Relaxed structures from a DFT study of the bcc Mo(110) / about 7 Å of melt-quenched Mo2O5 / bcc Mo(110) junction

They can include metastable forms and reference structures, such as a clean host or a free molecule. Learned potentials proposed many of the starting structures, and made any amorphous part.

The stack (Mo132O30), relaxed in r2SCAN under constraints:
162
Lattice="8.9118 0 0 -4.4559 9.4524 0 0 0 39" pbc="T T F"
Mo 2.228 0 6.5
Mo 6.684 0 6.5
Mo 0 1.575 6.5
Mo 4.456 1.575 6.5
Mo 2.228 3.151 6.5
Mo 6.684 3.151 6.5
Mo 0 4.726 6.5
Mo 4.456 4.726 6.5
Mo -2.228 6.302 6.5
Mo 2.228 6.302 6.5
Mo 0 7.877 6.5
Mo 4.456 7.877 6.5
Mo 0 0 8.728
Mo 4.456 0 8.728
Mo 2.228 1.575 8.728
Mo 6.684 1.575 8.728
Mo 0 3.151 8.728
Mo 4.456 3.151 8.728
Mo -2.228 4.726 8.728
Mo 2.228 4.726 8.728
Mo 0 6.302 8.728
Mo 4.456 6.302 8.728
Mo -2.228 7.877 8.728
Mo 2.228 7.877 8.728
Mo 4.456 7.871 10.948
Mo -2.224 9.45 10.946
Mo 6.678 0 10.952
Mo -0.01 1.573 10.959
Mo 4.456 1.581 10.962
Mo 2.23 3.153 10.959
Mo 6.689 3.165 10.958
Mo -0.003 4.727 10.952
Mo 4.458 4.731 10.95
Mo -2.234 6.306 10.953
Mo 2.237 6.3 10.957
Mo 0.001 7.873 10.957
Mo 2.205 1.599 13.203
Mo 6.654 1.566 13.215
Mo 4.446 3.142 13.208
Mo -0.029 3.179 13.207
Mo 2.198 4.723 13.165
Mo 6.638 4.727 13.218
Mo -0.04 6.307 13.161
Mo 4.434 6.297 13.222
Mo -2.268 7.874 13.19
Mo 2.218 7.857 13.179
Mo -0.04 9.446 13.197
Mo 4.455 9.451 13.173
Mo 6.614 0.086 15.302
Mo -0.096 1.464 15.39
Mo 2.167 3.102 15.374
Mo 6.583 3.162 15.39
Mo -0.051 4.75 15.375
Mo 4.253 4.805 15.446
Mo 2.024 6.312 15.395
Mo -0.079 7.927 15.371
Mo -2.326 9.423 15.373
Mo 4.347 1.63 15.5
Mo -2.265 6.327 15.52
Mo 4.309 7.828 15.515
O 0.561 3.183 16.632
O 7.29 1.537 16.701
O 5.037 3.343 16.689
O 4.957 6.235 16.743
O -1.637 7.945 16.663
O 0.72 9.248 16.745
O -3.838 9.404 16.74
O 2.73 1.52 16.764
O -1.565 4.764 16.86
O 2.81 7.427 16.907
Mo 2.914 5.836 18.217
Mo 1.495 8.102 18.323
Mo 1.79 0.477 18.355
Mo -0.317 3.654 18.393
Mo 6.117 3.772 18.431
O 5.392 1.855 18.562
O 3.171 9.143 18.618
Mo 7.364 1.667 18.954
O 0.573 1.759 18.956
O 3.959 4.517 19.018
O 1.22 4.996 19.108
O -0.362 7.747 19.092
O 3.313 0.937 19.421
O -3.435 8.353 19.423
O -1.432 4.845 19.604
Mo 3.664 7.705 19.862
Mo 0.746 6.483 20.148
O 1.759 8.175 20.325
Mo -1.641 8.765 20.33
Mo 5.123 1.562 20.417
O 4.747 6.221 20.841
Mo 4.73 4.31 20.913
Mo 7.099 3.43 21.025
O 7.076 1.359 21.08
O 4.349 0.068 21.432
O 3.788 2.575 21.436
O -0.974 7.119 21.443
O 1.734 0.058 21.923
O 1.593 3.3 22.047
O 1.599 6.278 21.97
O 3.807 8.079 21.971
O -0.581 4.652 22.118
Mo 4.616 6.251 22.913
Mo 2.336 1.754 23.092
Mo 6.906 1.551 23.235
Mo 2.521 4.746 23.194
Mo -2.004 7.911 23.234
Mo 0.124 0.02 23.257
Mo 0.104 3.141 23.332
Mo 4.694 3.092 23.25
Mo 0.021 6.364 23.256
Mo 2.29 7.869 23.305
Mo 4.683 0.007 23.391
Mo -2.196 4.765 23.37
Mo 2.357 0.043 25.447
Mo 2.361 3.188 25.44
Mo 2.359 6.352 25.4
Mo 4.588 7.925 25.389
Mo 6.807 0.046 25.514
Mo 0.147 1.589 25.491
Mo 4.573 1.594 25.464
Mo 6.784 3.187 25.488
Mo 0.133 4.745 25.451
Mo 4.551 4.773 25.474
Mo -2.159 6.352 25.473
Mo 0.094 7.88 25.503
Mo 0.109 0.038 27.693
Mo 4.555 0.042 27.708
Mo 2.346 1.601 27.697
Mo 6.783 1.6 27.71
Mo 0.103 3.175 27.697
Mo 4.561 3.19 27.693
Mo 2.324 4.746 27.694
Mo -2.119 4.758 27.693
Mo 0.105 6.331 27.696
Mo 4.542 6.337 27.693
Mo -2.141 7.906 27.687
Mo 2.341 7.898 27.688
Mo 2.33 0.032 29.923
Mo 6.786 0.032 29.923
Mo 0.102 1.607 29.923
Mo 4.558 1.607 29.923
Mo 2.33 3.182 29.923
Mo 6.786 3.182 29.923
Mo 0.102 4.758 29.923
Mo 4.558 4.758 29.923
Mo -2.126 6.333 29.923
Mo 2.33 6.333 29.923
Mo 0.102 7.909 29.923
Mo 4.558 7.909 29.923
Mo 0.102 0.032 32.151
Mo 4.558 0.032 32.151
Mo 2.33 1.607 32.151
Mo 6.786 1.607 32.151
Mo 0.102 3.182 32.151
Mo 4.558 3.182 32.151
Mo -2.126 4.758 32.151
Mo 2.33 4.758 32.151
Mo 0.102 6.333 32.151
Mo 4.558 6.333 32.151
Mo -2.126 7.909 32.151
Mo 2.33 7.909 32.151

The stack (Mo132O30), relaxed in r2SCAN under constraints:
162
Lattice="8.9118 0 0 -4.4559 9.4524 0 0 0 39" pbc="T T F"
Mo 2.228 0 6.5
Mo 6.684 0 6.5
Mo 0 1.575 6.5
Mo 4.456 1.575 6.5
Mo 2.228 3.151 6.5
Mo 6.684 3.151 6.5
Mo 0 4.726 6.5
Mo 4.456 4.726 6.5
Mo -2.228 6.302 6.5
Mo 2.228 6.302 6.5
Mo 0 7.877 6.5
Mo 4.456 7.877 6.5
Mo 0 0 8.728
Mo 4.456 0 8.728
Mo 2.228 1.575 8.728
Mo 6.684 1.575 8.728
Mo 0 3.151 8.728
Mo 4.456 3.151 8.728
Mo -2.228 4.726 8.728
Mo 2.228 4.726 8.728
Mo 0 6.302 8.728
Mo 4.456 6.302 8.728
Mo -2.228 7.877 8.728
Mo 2.228 7.877 8.728
Mo 4.456 1.584 10.949
Mo 2.226 3.15 10.936
Mo 6.676 3.155 10.948
Mo 6.675 0.01 10.96
Mo 0.004 1.575 10.958
Mo 0 4.724 10.961
Mo 4.463 4.733 10.964
Mo -2.23 6.305 10.958
Mo 2.224 6.307 10.96
Mo 0.002 7.878 10.96
Mo 4.468 7.883 10.955
Mo -2.224 9.449 10.964
Mo 0.006 0.013 13.207
Mo 2.218 1.58 13.175
Mo 6.705 1.557 13.175
Mo 4.449 3.145 13.164
Mo -0.022 3.161 13.156
Mo 6.678 4.727 13.209
Mo 2.24 4.754 13.168
Mo -0.055 6.304 13.173
Mo 4.49 6.291 13.199
Mo -2.233 7.87 13.22
Mo 2.271 7.858 13.175
Mo 0 9.44 13.229
Mo 2.189 6.3 15.237
Mo 4.44 1.587 15.332
Mo 2.141 3.204 15.322
Mo 0.079 1.699 15.448
Mo 6.648 3.077 15.383
Mo 0.011 4.79 15.404
Mo 0.165 7.909 15.395
Mo 4.538 4.61 15.487
Mo -2.241 6.279 15.5
Mo 4.422 7.966 15.475
Mo -2.285 9.413 15.452
Mo 2.27 9.412 15.458
O 3.723 6.338 16.574
O -1.372 7.857 16.623
O 3.194 3.779 16.998
O 1.228 8.68 17.003
O 7.671 2.312 17.077
O 4.213 1.42 17.336
O -0.204 4.964 17.399
Mo 0.052 0.291 17.54
Mo 2.37 1.994 17.639
Mo 6.852 4.287 17.703
O -2.815 6.17 17.662
Mo 6.066 0.978 17.886
Mo -2.645 8.208 18.105
Mo 4.068 5.192 18.212
O 2.258 5.574 18.618
O 6.044 2.78 18.827
O 1.61 0.614 18.93
O 1.205 3.065 18.874
O 7.542 0.32 19.014
Mo 0.634 4.972 19.284
O 4.948 0.197 19.435
O 0.358 6.918 19.567
O 3.682 3.704 19.726
O -1.269 4.567 19.715
O 4.871 5.995 19.814
O -1.895 8.035 20.046
Mo 5.686 4.226 20.053
Mo 0.153 0.343 20.325
Mo -0.071 8.359 20.491
Mo 2.042 3.448 20.729
Mo 5.234 7.666 20.872
O 1.222 5.084 21.237
O 1.257 1.711 21.441
O 3.586 0.317 21.952
O 7.961 0.598 21.977
O 5.774 2.249 21.999
O 5.831 5.132 21.989
O 3.632 6.902 22.032
O 1.307 8.396 21.971
O -0.809 3.646 22.077
O -0.781 6.892 22.085
O 3.465 3.711 22.196
Mo -0.067 5.211 23.132
Mo 2.033 0.563 23.248
Mo -0.105 2.134 23.213
Mo 6.446 0.66 23.275
Mo 4.263 2.071 23.31
Mo 6.522 3.662 23.323
Mo 4.252 5.35 23.313
Mo -2.372 6.732 23.349
Mo 4.359 8.528 23.26
Mo 2.064 6.929 23.369
Mo -0.192 8.412 23.403
Mo 2.041 3.7 23.6
Mo -0.258 0.549 25.534
Mo 1.975 2.085 25.547
Mo 6.437 2.095 25.533
Mo -2.457 5.271 25.529
Mo 4.215 6.847 25.547
Mo -2.48 8.421 25.524
Mo 2.001 8.394 25.505
Mo 4.192 0.544 25.571
Mo -0.287 3.696 25.559
Mo 4.239 3.687 25.581
Mo 1.978 5.283 25.565
Mo -0.254 6.823 25.566
Mo 1.947 0.534 27.797
Mo 6.41 0.553 27.794
Mo -0.263 2.112 27.772
Mo 4.182 2.11 27.782
Mo 1.948 3.697 27.795
Mo 6.409 3.699 27.8
Mo -0.268 5.268 27.785
Mo 4.189 5.273 27.781
Mo -2.506 6.843 27.782
Mo 1.954 6.855 27.79
Mo -0.267 8.418 27.777
Mo 4.18 8.429 27.779
Mo 4.182 0.541 30.012
Mo 8.638 0.541 30.012
Mo 1.955 2.116 30.012
Mo 6.41 2.116 30.012
Mo -0.273 3.692 30.012
Mo 4.182 3.692 30.012
Mo 1.955 5.267 30.012
Mo 6.41 5.267 30.012
Mo -0.273 6.843 30.012
Mo 4.182 6.843 30.012
Mo -2.501 8.418 30.012
Mo 1.955 8.418 30.012
Mo 1.955 0.541 32.24
Mo 6.41 0.541 32.24
Mo -0.273 2.116 32.24
Mo 4.182 2.116 32.24
Mo 1.955 3.692 32.24
Mo 6.41 3.692 32.24
Mo -0.273 5.267 32.24
Mo 4.182 5.267 32.24
Mo -2.501 6.843 32.24
Mo 1.955 6.843 32.24
Mo -0.273 8.418 32.24
Mo 4.182 8.418 32.24

The stack (Mo132O30), relaxed in r2SCAN under constraints:
162
Lattice="8.9118 0 0 -4.4559 9.4524 0 0 0 39" pbc="T T F"
Mo 2.228 0 6.5
Mo 6.684 0 6.5
Mo 0 1.575 6.5
Mo 4.456 1.575 6.5
Mo 2.228 3.151 6.5
Mo 6.684 3.151 6.5
Mo 0 4.726 6.5
Mo 4.456 4.726 6.5
Mo -2.228 6.302 6.5
Mo 2.228 6.302 6.5
Mo 0 7.877 6.5
Mo 4.456 7.877 6.5
Mo 0 0 8.728
Mo 4.456 0 8.728
Mo 2.228 1.575 8.728
Mo 6.684 1.575 8.728
Mo 0 3.151 8.728
Mo 4.456 3.151 8.728
Mo -2.228 4.726 8.728
Mo 2.228 4.726 8.728
Mo 0 6.302 8.728
Mo 4.456 6.302 8.728
Mo -2.228 7.877 8.728
Mo 2.228 7.877 8.728
Mo -0.007 1.575 10.938
Mo 4.46 1.58 10.941
Mo 2.236 3.147 10.947
Mo -0.007 4.732 10.947
Mo 4.451 7.874 10.948
Mo 2.234 0.003 10.951
Mo 6.681 3.147 10.954
Mo 4.461 4.724 10.959
Mo -2.229 6.301 10.978
Mo 2.233 6.295 10.971
Mo -0.003 7.882 10.952
Mo 2.22 9.447 10.959
Mo 2.224 1.589 13.125
Mo -0.015 3.168 13.138
Mo 4.423 9.427 13.141
Mo 4.431 0.008 13.211
Mo 6.631 1.584 13.176
Mo 4.45 3.151 13.22
Mo 2.216 4.717 13.168
Mo 6.643 4.738 13.249
Mo -0.012 6.282 13.237
Mo 4.44 6.307 13.248
Mo -2.249 7.878 13.185
Mo 2.186 7.89 13.205
Mo -0.046 1.575 15.188
Mo 2.081 0.027 15.394
Mo 2.115 3.089 15.411
Mo 6.689 3.093 15.412
Mo -0.02 4.751 15.43
Mo 2.131 6.237 15.399
Mo -2.288 6.365 15.44
Mo 4.372 7.758 15.433
Mo -0.128 8.057 15.431
Mo 6.664 0.004 15.492
Mo 4.265 4.636 15.499
Mo 4.307 1.568 15.559
O 0.5 6.468 16.64
O 5.046 0.07 16.74
O 7.556 1.541 16.738
O -1.682 4.722 16.702
O 5.065 6.208 16.681
O 2.74 7.8 16.71
O 5.168 3.159 16.76
O -1.662 8.129 16.768
Mo 0.598 1.772 17.701
Mo 2.383 4.174 17.771
Mo 2.651 0.524 17.89
O -3.708 9.187 18.006
Mo 1.927 6.541 18.098
O 0.348 3.709 18.19
Mo 6.037 4.33 18.298
O 4.212 4.575 18.801
O 2.276 2.378 18.922
O 3.585 7.116 19.141
O 6.402 2.926 19.303
O -1.855 5.589 19.47
O 0.422 7.224 19.505
O -1.844 8.849 19.615
O 5.377 0.492 19.686
O -0.338 1.623 19.721
O 1.686 5.198 19.809
Mo -3.789 8.388 19.86
Mo 0.757 3.284 20.143
Mo 5.164 6.016 20.051
Mo 6.785 1.385 20.488
Mo -0.124 5.536 20.642
Mo 2.095 7.123 20.709
Mo -0.126 8.752 20.802
O 3.158 8.942 20.862
O -0.837 3.697 21.394
O 3.766 6.518 21.576
O 3.488 0.913 21.821
O 5.689 2.441 21.792
O -1.151 7.123 21.768
O -3.337 8.813 21.805
O 1.207 2.357 21.872
O 3.387 3.956 21.947
O 5.809 5.428 21.856
Mo 2.627 8.831 22.911
Mo 2.67 5.58 23.015
Mo 0.421 0.872 23.114
Mo 5.066 0.899 23.098
Mo 2.766 2.443 23.149
Mo 0.471 3.989 23.065
Mo 4.997 4.018 23.142
Mo 0.504 7.203 23.086
Mo 4.96 7.217 23.105
Mo -1.696 8.838 23.064
Mo 7.218 2.5 23.157
Mo -1.632 5.642 23.23
Mo 2.804 0.85 25.338
Mo 7.244 0.863 25.318
Mo 0.584 2.446 25.341
Mo 2.805 4.009 25.329
Mo 0.598 5.589 25.337
Mo 5.004 5.596 25.324
Mo -1.668 7.159 25.333
Mo 2.793 7.172 25.265
Mo -3.909 8.742 25.295
Mo 0.565 8.732 25.325
Mo 5.039 2.445 25.371
Mo -1.636 4.014 25.374
Mo 0.585 0.87 27.564
Mo 5.053 0.874 27.574
Mo 7.284 2.449 27.572
Mo 2.815 2.456 27.577
Mo 0.598 4.029 27.571
Mo 5.043 4.024 27.567
Mo -1.638 5.606 27.574
Mo 2.821 5.606 27.567
Mo 0.592 7.179 27.556
Mo 5.038 7.176 27.553
Mo 2.817 8.747 27.554
Mo -1.647 8.759 27.575
Mo 2.819 0.87 29.793
Mo 7.275 0.87 29.793
Mo 0.591 2.446 29.793
Mo 5.047 2.446 29.793
Mo -1.637 4.021 29.793
Mo 2.819 4.021 29.793
Mo 0.591 5.597 29.793
Mo 5.047 5.597 29.793
Mo -1.637 7.172 29.793
Mo 2.819 7.172 29.793
Mo -3.865 8.747 29.793
Mo 0.591 8.747 29.793
Mo 0.591 0.87 32.021
Mo 5.047 0.87 32.021
Mo 2.819 2.446 32.021
Mo 7.275 2.446 32.021
Mo 0.591 4.021 32.021
Mo 5.047 4.021 32.021
Mo -1.637 5.597 32.021
Mo 2.819 5.597 32.021
Mo 0.591 7.172 32.021
Mo 5.047 7.172 32.021
Mo -1.637 8.747 32.021
Mo 2.819 8.747 32.021

The stack (Mo132O30, net moment 0.3 μB), relaxed in r2SCAN under constraints:
162
Lattice="8.9118 0 0 -4.4559 9.4524 0 0 0 39" pbc="T T F"
Mo 2.228 0 6.5
Mo 6.684 0 6.5
Mo 0 1.575 6.5
Mo 4.456 1.575 6.5
Mo 2.228 3.151 6.5
Mo 6.684 3.151 6.5
Mo 0 4.726 6.5
Mo 4.456 4.726 6.5
Mo -2.228 6.302 6.5
Mo 2.228 6.302 6.5
Mo 0 7.877 6.5
Mo 4.456 7.877 6.5
Mo 0 0 8.728
Mo 4.456 0 8.728
Mo 2.228 1.575 8.728
Mo 6.684 1.575 8.728
Mo 0 3.151 8.728
Mo 4.456 3.151 8.728
Mo -2.228 4.726 8.728
Mo 2.228 4.726 8.728
Mo 0 6.302 8.728
Mo 4.456 6.302 8.728
Mo -2.228 7.877 8.728
Mo 2.228 7.877 8.728
Mo 4.456 1.584 10.946
Mo 2.225 3.149 10.934
Mo 6.674 3.154 10.947
Mo 6.674 0.009 10.96
Mo 0.002 1.574 10.957
Mo -0.002 4.724 10.959
Mo 4.462 4.734 10.963
Mo -2.232 6.305 10.955
Mo 2.222 6.307 10.957
Mo 0 7.878 10.96
Mo 4.466 7.883 10.956
Mo -2.226 9.449 10.964
Mo 0.002 0.015 13.205
Mo 2.218 1.58 13.168
Mo 6.701 1.555 13.173
Mo 4.445 3.145 13.16
Mo -0.027 3.159 13.154
Mo 6.678 4.729 13.207
Mo 2.235 4.759 13.165
Mo -0.061 6.305 13.171
Mo 4.489 6.291 13.193
Mo -2.237 7.871 13.227
Mo 2.266 7.858 13.181
Mo -0.004 9.438 13.232
Mo 2.183 6.297 15.233
Mo 4.438 1.587 15.333
Mo 2.131 3.2 15.309
Mo 0.079 1.695 15.444
Mo 6.64 3.069 15.382
Mo -0.003 4.791 15.399
Mo 0.149 7.898 15.405
Mo 4.537 4.596 15.464
Mo -2.24 6.286 15.505
Mo 4.414 7.972 15.481
Mo -2.287 9.408 15.452
Mo 2.267 9.409 15.457
O 3.739 6.315 16.541
O -1.38 7.893 16.654
O 3.165 3.802 16.965
O 1.22 8.674 16.996
O 7.671 2.303 17.072
O 4.188 1.405 17.336
O -0.221 4.949 17.396
Mo 0.057 0.299 17.548
Mo 2.368 2.038 17.633
Mo 6.841 4.253 17.707
O -2.822 6.129 17.658
Mo 6.06 0.972 17.888
Mo -2.704 8.134 18.137
Mo 4.069 5.184 18.225
O 2.233 5.569 18.613
O 6.06 2.759 18.833
O 1.641 0.598 18.903
O 1.189 3.063 18.882
O 7.542 0.313 19.008
Mo 0.619 4.96 19.282
O 4.947 0.192 19.438
O 0.375 6.924 19.566
O 3.67 3.678 19.721
O -1.25 4.577 19.721
O 4.846 6.001 19.823
Mo 5.681 4.206 20.08
O -1.882 8.014 20.063
Mo 0.175 0.334 20.305
Mo -0.067 8.353 20.494
Mo 2.04 3.449 20.736
Mo 5.242 7.656 20.88
O 1.215 5.08 21.238
O 1.264 1.709 21.435
O 3.586 0.309 21.949
O 7.973 0.595 21.967
O 5.777 2.252 21.998
O 5.835 5.134 22.003
O 3.632 6.906 22.039
O 1.309 8.399 21.971
O -0.808 3.643 22.078
O -0.775 6.889 22.095
O 3.468 3.715 22.194
Mo -0.064 5.206 23.133
Mo 2.038 0.562 23.247
Mo -0.1 2.129 23.208
Mo 6.454 0.659 23.267
Mo 4.268 2.072 23.311
Mo 6.528 3.658 23.329
Mo 4.255 5.353 23.32
Mo 4.362 8.531 23.26
Mo -2.365 6.728 23.359
Mo 2.067 6.93 23.375
Mo -0.188 8.413 23.406
Mo 2.046 3.697 23.601
Mo -0.256 0.549 25.533
Mo 1.976 2.084 25.547
Mo 6.441 2.095 25.533
Mo -2.454 5.271 25.534
Mo -2.478 8.421 25.525
Mo 2.005 8.395 25.505
Mo 4.196 0.543 25.57
Mo -0.284 3.695 25.559
Mo 4.242 3.686 25.581
Mo 1.98 5.282 25.566
Mo -0.25 6.823 25.569
Mo 4.217 6.846 25.55
Mo 1.949 0.534 27.797
Mo 6.411 0.553 27.795
Mo -0.262 2.112 27.773
Mo 4.183 2.11 27.782
Mo 1.95 3.696 27.796
Mo 6.41 3.699 27.801
Mo -0.267 5.267 27.786
Mo 4.19 5.273 27.782
Mo -2.505 6.843 27.784
Mo 1.955 6.854 27.791
Mo -0.266 8.418 27.778
Mo 4.181 8.429 27.78
Mo 4.182 0.541 30.012
Mo 8.638 0.541 30.012
Mo 1.955 2.116 30.012
Mo 6.41 2.116 30.012
Mo -0.273 3.692 30.012
Mo 4.182 3.692 30.012
Mo 1.955 5.267 30.012
Mo 6.41 5.267 30.012
Mo -0.273 6.843 30.012
Mo 4.182 6.843 30.012
Mo -2.501 8.418 30.012
Mo 1.955 8.418 30.012
Mo 1.955 0.541 32.24
Mo 6.41 0.541 32.24
Mo -0.273 2.116 32.24
Mo 4.182 2.116 32.24
Mo 1.955 3.692 32.24
Mo 6.41 3.692 32.24
Mo -0.273 5.267 32.24
Mo 4.182 5.267 32.24
Mo -2.501 6.843 32.24
Mo 1.955 6.843 32.24
Mo -0.273 8.418 32.24
Mo 4.182 8.418 32.24

The stack (Mo132O30, net moment 1.3 μB), relaxed in r2SCAN under constraints:
162
Lattice="8.9118 0 0 -4.4559 9.4524 0 0 0 39" pbc="T T F"
Mo 2.228 0 6.5
Mo 6.684 0 6.5
Mo 0 1.575 6.5
Mo 4.456 1.575 6.5
Mo 2.228 3.151 6.5
Mo 6.684 3.151 6.5
Mo 0 4.726 6.5
Mo 4.456 4.726 6.5
Mo -2.228 6.302 6.5
Mo 2.228 6.302 6.5
Mo 0 7.877 6.5
Mo 4.456 7.877 6.5
Mo 0 0 8.728
Mo 4.456 0 8.728
Mo 2.228 1.575 8.728
Mo 6.684 1.575 8.728
Mo 0 3.151 8.728
Mo 4.456 3.151 8.728
Mo -2.228 4.726 8.728
Mo 2.228 4.726 8.728
Mo 0 6.302 8.728
Mo 4.456 6.302 8.728
Mo -2.228 7.877 8.728
Mo 2.228 7.877 8.728
Mo 4.459 4.731 10.949
Mo 4.455 7.872 10.947
Mo -2.224 9.45 10.945
Mo 6.678 0 10.951
Mo -0.01 1.573 10.959
Mo 4.456 1.581 10.961
Mo 2.23 3.153 10.958
Mo 6.689 3.164 10.957
Mo -0.005 4.728 10.952
Mo -2.234 6.305 10.953
Mo 2.237 6.299 10.958
Mo 0.001 7.873 10.958
Mo 8.911 0 13.17
Mo 2.205 1.603 13.201
Mo 6.655 1.564 13.213
Mo 4.447 3.141 13.206
Mo -0.029 3.181 13.208
Mo 2.195 4.726 13.161
Mo 6.637 4.729 13.224
Mo -0.047 6.308 13.164
Mo 4.437 6.296 13.22
Mo -2.269 7.875 13.19
Mo 2.215 7.856 13.18
Mo -0.038 9.445 13.198
Mo 6.614 0.085 15.307
Mo -0.099 1.468 15.387
Mo 2.171 3.105 15.377
Mo 6.586 3.161 15.395
Mo -0.056 4.745 15.385
Mo 4.25 4.8 15.441
Mo 2.022 6.309 15.379
Mo -0.088 7.926 15.38
Mo -2.323 9.425 15.367
Mo 4.353 1.624 15.494
Mo -2.269 6.327 15.539
Mo 4.315 7.825 15.501
O 0.573 3.183 16.633
O 2.73 1.546 16.743
O 7.292 1.531 16.706
O 5.034 3.339 16.686
O -1.646 7.962 16.682
O 0.727 9.234 16.747
O -3.842 9.407 16.722
O 4.934 6.224 16.762
O -1.585 4.764 16.858
O 2.811 7.439 16.877
Mo 2.98 5.841 18.195
Mo 1.807 0.439 18.331
Mo 1.523 8.07 18.327
Mo -0.287 3.606 18.415
Mo 6.119 3.747 18.435
O 5.388 1.84 18.548
O 3.191 9.115 18.62
O 0.564 1.729 18.947
Mo 7.36 1.628 18.958
O 3.983 4.495 19.022
O 1.259 5.001 19.069
O -0.311 7.699 19.074
O 3.31 0.895 19.439
O -3.421 8.324 19.429
O -1.408 4.796 19.618
Mo 3.691 7.67 19.858
Mo 0.794 6.447 20.151
O 1.795 8.136 20.34
Mo -1.614 8.677 20.349
Mo 5.113 1.516 20.399
Mo 4.736 4.273 20.916
O 4.761 6.183 20.851
Mo 7.097 3.387 21.031
O 7.062 1.317 21.083
O 4.399 0.016 21.441
O 3.803 2.532 21.448
O -0.883 7.047 21.443
O 1.767 0.023 21.966
O 1.633 6.23 21.98
O 3.838 8.042 21.987
O 1.617 3.264 22.063
O -0.561 4.594 22.129
Mo 4.643 6.215 22.922
Mo 2.36 1.713 23.095
Mo 6.926 1.506 23.244
Mo 2.549 4.708 23.208
Mo 0.127 3.094 23.344
Mo 4.718 3.053 23.259
Mo 0.044 6.32 23.259
Mo 2.317 7.822 23.317
Mo -1.977 7.87 23.258
Mo -4.31 9.432 23.274
Mo -2.172 4.726 23.381
Mo 0.257 9.416 23.395
Mo 2.384 6.308 25.413
Mo 4.614 7.882 25.402
Mo 6.832 0.002 25.527
Mo 0.172 1.545 25.503
Mo 4.599 1.552 25.47
Mo 2.386 3.145 25.453
Mo 6.81 3.143 25.499
Mo 0.158 4.698 25.464
Mo 4.577 4.731 25.486
Mo -2.129 6.307 25.485
Mo 0.125 7.835 25.514
Mo -2.07 9.45 25.454
Mo 2.374 1.559 27.708
Mo 6.809 1.557 27.721
Mo 0.129 3.133 27.708
Mo 4.588 3.147 27.704
Mo -2.093 4.716 27.706
Mo 2.351 4.703 27.706
Mo 0.133 6.288 27.708
Mo 4.569 6.294 27.704
Mo -2.113 7.863 27.698
Mo 2.369 7.854 27.7
Mo -4.319 9.448 27.705
Mo 0.125 9.451 27.719
Mo 0.129 1.564 29.935
Mo 4.585 1.564 29.935
Mo 2.357 3.14 29.935
Mo 6.813 3.14 29.935
Mo 0.129 4.715 29.935
Mo 4.585 4.715 29.935
Mo -2.099 6.29 29.935
Mo 2.357 6.29 29.935
Mo 0.129 7.866 29.935
Mo 4.585 7.866 29.935
Mo -2.099 9.441 29.935
Mo 2.357 9.441 29.935
Mo 2.357 1.564 32.163
Mo 6.813 1.564 32.163
Mo 0.129 3.14 32.163
Mo 4.585 3.14 32.163
Mo -2.099 4.715 32.163
Mo 2.357 4.715 32.163
Mo 0.129 6.29 32.163
Mo 4.585 6.29 32.163
Mo -2.099 7.866 32.163
Mo 2.357 7.866 32.163
Mo -4.327 9.441 32.163
Mo 0.129 9.441 32.163
